Relaxed crystal structures

NbCl4 (C2/m), relaxed in r2SCAN+D4:
{"group": "C2/m", "cell": {"a": 11.907, "b": 6.818, "c": 8.257, "beta": 131.66}, "sites": [["Nb", "4g", 0, 0.2194, 0], ["Cl", "4i", 0.2136, 0, 0.179], ["Cl", "4i", 0.3136, 0, 0.8434], ["Cl", "8j", 0.0287, 0.2447, 0.3045]]}

LiNbCl6 (R-3), relaxed in r2SCAN+D4:
{"group": "R-3", "cell": {"a": 6.189, "c": 16.923}, "sites": [["Nb", "3a", 0, 0, 0], ["Li", "3b", 0, 0, 0.5], ["Cl", "18f", 0.3108, 0.3143, 0.0803]]}

GaNbCl6 (R-3), relaxed in r2SCAN+D4:
{"group": "R-3", "cell": {"a": 6.476, "c": 18.018}, "sites": [["Ga", "3a", 0, 0, 0], ["Nb", "3b", 0, 0, 0.5], ["Cl", "18f", 0.0137, 0.3927, 0.0913]]}

GaNbCl6 (R-3), relaxed in r2SCAN+D4:
{"group": "R-3", "cell": {"a": 9.625, "c": 7.893}, "sites": [["Nb", "3a", 0, 0, 0], ["Ga", "3b", 0, 0, 0.5], ["Cl", "18f", 0.1717, 0.2175, 0.1759]]}

Cu2NbCl7 (P1), relaxed in r2SCAN+D4:
{"group": "P1", "cell": {"a": 6.164, "b": 6.231, "c": 6.225, "alpha": 97.69, "beta": 100.55, "gamma": 99.48}, "sites": [["Nb", "1a", 0, 0, 0], ["Cu", "1a", 0.6276, 0.4687, 0.2021], ["Cu", "1a", 0.4645, 0.2027, 0.5936], ["Cl", "1a", 0.5084, 0.5384, 0.5112], ["Cl", "1a", 0.3471, 0.2254, 0.9326], ["Cl", "1a", 0.6687, 0.8074, 0.0725], ["Cl", "1a", 0.0848, 0.6963, 0.8064], ["Cl", "1a", 0.9503, 0.3441, 0.2005], ["Cl", "1a", 0.804, 0.0907, 0.6673], ["Cl", "1a", 0.2156, 0.9398, 0.3392]]}

ZnNbCl7 (P1), relaxed in r2SCAN+D4:
{"group": "P1", "cell": {"a": 6.185, "b": 6.189, "c": 6.367, "alpha": 98.37, "beta": 97.72, "gamma": 100.94}, "sites": [["Nb", "1a", 0, 0, 0], ["Zn", "1a", 0.5996, 0.4456, 0.2257], ["Cl", "1a", 0.4977, 0.5473, 0.5246], ["Cl", "1a", 0.3431, 0.2484, 0.9338], ["Cl", "1a", 0.6604, 0.8106, 0.0815], ["Cl", "1a", 0.0748, 0.7005, 0.8019], ["Cl", "1a", 0.9375, 0.3585, 0.2287], ["Cl", "1a", 0.8177, 0.1215, 0.7159], ["Cl", "1a", 0.2027, 0.9692, 0.3213]]}

CuNbCl6 (P3), relaxed in r2SCAN+D4:
{"group": "P3", "cell": {"a": 6.236, "c": 5.848}, "sites": [["Cu", "1a", 0, 0, 0], ["Nb", "1b", "1/3", "2/3", 0.2711], ["Cl", "3d", 0.0223, 0.6724, 0.4762], ["Cl", "3d", 0.024, 0.3649, 0.0026]]}

CuNbCl6 (Cm), relaxed in r2SCAN+D4:
{"group": "Cm", "cell": {"a": 6.101, "b": 11.09, "c": 5.792, "beta": 93.69}, "sites": [["Cu", "2a", 0, 0, 0], ["Nb", "2a", 0.2983, 0, 0.6185], ["Cl", "2a", 0.6002, 0, 0.8928], ["Cl", "2a", 0.9533, 0, 0.3851], ["Cl", "4b", 0.1364, 0.163, 0.8449], ["Cl", "4b", 0.4378, 0.1484, 0.3921]]}
